Relaxed structures: Fm-3m Pd(111) on Im-3m Fe(110)

5 cells of Pd(111) on 6 of Fe(110), with [1-21] along [1-1-1]; the film is strained by +3.6% and +1.5% in the plane and −2.2% along its normal. The learned potential PET-MAD placed the film on the substrate, for up to three pairs of terminations. DFT then relaxed up to 6 Å on each side of the interface, with the rest of the substrate held and the rest of the film rigid, and the same atoms of each slab alone.

The interface (Fe36Pd30), relaxed in r2SCAN+rVV10:
66
Lattice="4.9449 0 0 -2.4725 6.9932 0 0 0 38.4" pbc="T T F"
Fe 0.824 1.165 7.574
Fe 3.297 1.165 7.574
Fe 0 3.497 7.574
Fe 2.473 3.497 7.574
Fe -0.824 5.828 7.574
Fe 1.648 5.828 7.574
Fe 0 0 9.593
Fe 2.472 0 9.593
Fe -0.824 2.331 9.593
Fe 1.648 2.331 9.593
Fe -1.648 4.662 9.593
Fe 0.824 4.662 9.593
Fe 0.824 1.165 11.611
Fe 3.297 1.165 11.611
Fe 0 3.497 11.611
Fe 2.473 3.497 11.611
Fe -0.824 5.828 11.611
Fe 1.648 5.828 11.611
Fe 2.471 0.003 13.615
Fe 4.943 0.003 13.614
Fe -0.827 2.337 13.629
Fe 1.649 2.339 13.624
Fe 0.82 4.659 13.624
Fe 3.294 4.661 13.628
Fe 0.82 1.186 15.599
Fe 3.279 1.164 15.627
Fe -0.817 5.839 15.618
Fe 1.646 5.82 15.601
Fe -0.006 3.5 15.652
Fe 2.47 3.503 15.659
Fe 4.922 0.034 17.535
Fe 1.581 2.324 17.706
Fe 4.018 2.326 17.676
Fe 0.907 4.635 17.691
Fe -1.558 4.729 17.671
Fe -0.015 6.971 17.684
Pd 2.587 1.275 19.83
Pd 0.096 2.711 19.847
Pd 2.476 4.009 19.811
Pd -0.006 5.488 19.833
Pd -2.405 6.832 19.865
Pd 4.164 1.263 22.075
Pd 1.678 2.646 22.099
Pd -0.823 4.062 22.071
Pd 1.65 5.444 22.059
Pd -0.801 6.87 22.09
Pd 0.824 1.245 24.303
Pd 3.302 2.643 24.291
Pd 0.817 4.046 24.284
Pd -1.658 5.441 24.283
Pd 0.826 6.839 24.282
Pd 2.45 1.24 26.474
Pd -0.022 2.638 26.474
Pd 2.45 4.037 26.474
Pd -0.022 5.435 26.474
Pd 2.45 6.834 26.474
Pd 4.089 1.238 28.645
Pd 1.616 2.637 28.645
Pd -0.856 4.035 28.645
Pd 1.616 5.434 28.645
Pd -0.856 6.832 28.645
Pd 0.784 1.24 30.842
Pd 3.256 2.639 30.842
Pd 0.784 4.037 30.842
Pd -1.688 5.436 30.842
Pd 0.784 6.835 30.842

The strained slab of Fm-3m Pd(111) alone (Pd30), relaxed in r2SCAN+rVV10:
30
Lattice="4.9449 0 0 -2.4725 6.9932 0 0 0 24" pbc="T T F"
Pd 0.051 2.698 6.55
Pd 2.519 4.099 6.548
Pd 0.046 5.495 6.548
Pd -2.422 6.896 6.546
Pd 2.525 1.3 6.551
Pd 4.14 1.296 8.748
Pd 1.665 2.696 8.748
Pd -0.809 4.095 8.746
Pd 1.663 5.494 8.745
Pd -0.81 6.891 8.747
Pd 0.815 1.295 10.916
Pd 3.287 2.693 10.915
Pd 0.813 4.092 10.914
Pd -1.66 5.49 10.915
Pd 0.813 6.888 10.915
Pd 2.441 1.291 13.086
Pd -0.031 2.689 13.086
Pd 2.441 4.088 13.086
Pd -0.031 5.487 13.086
Pd 2.441 6.885 13.086
Pd 4.08 1.289 15.256
Pd 1.607 2.688 15.256
Pd -0.865 4.087 15.256
Pd 1.607 5.485 15.256
Pd -0.865 6.884 15.256
Pd 0.775 1.292 17.453
Pd 3.247 2.69 17.453
Pd 0.775 4.089 17.453
Pd -1.697 5.487 17.453
Pd 0.775 6.886 17.453
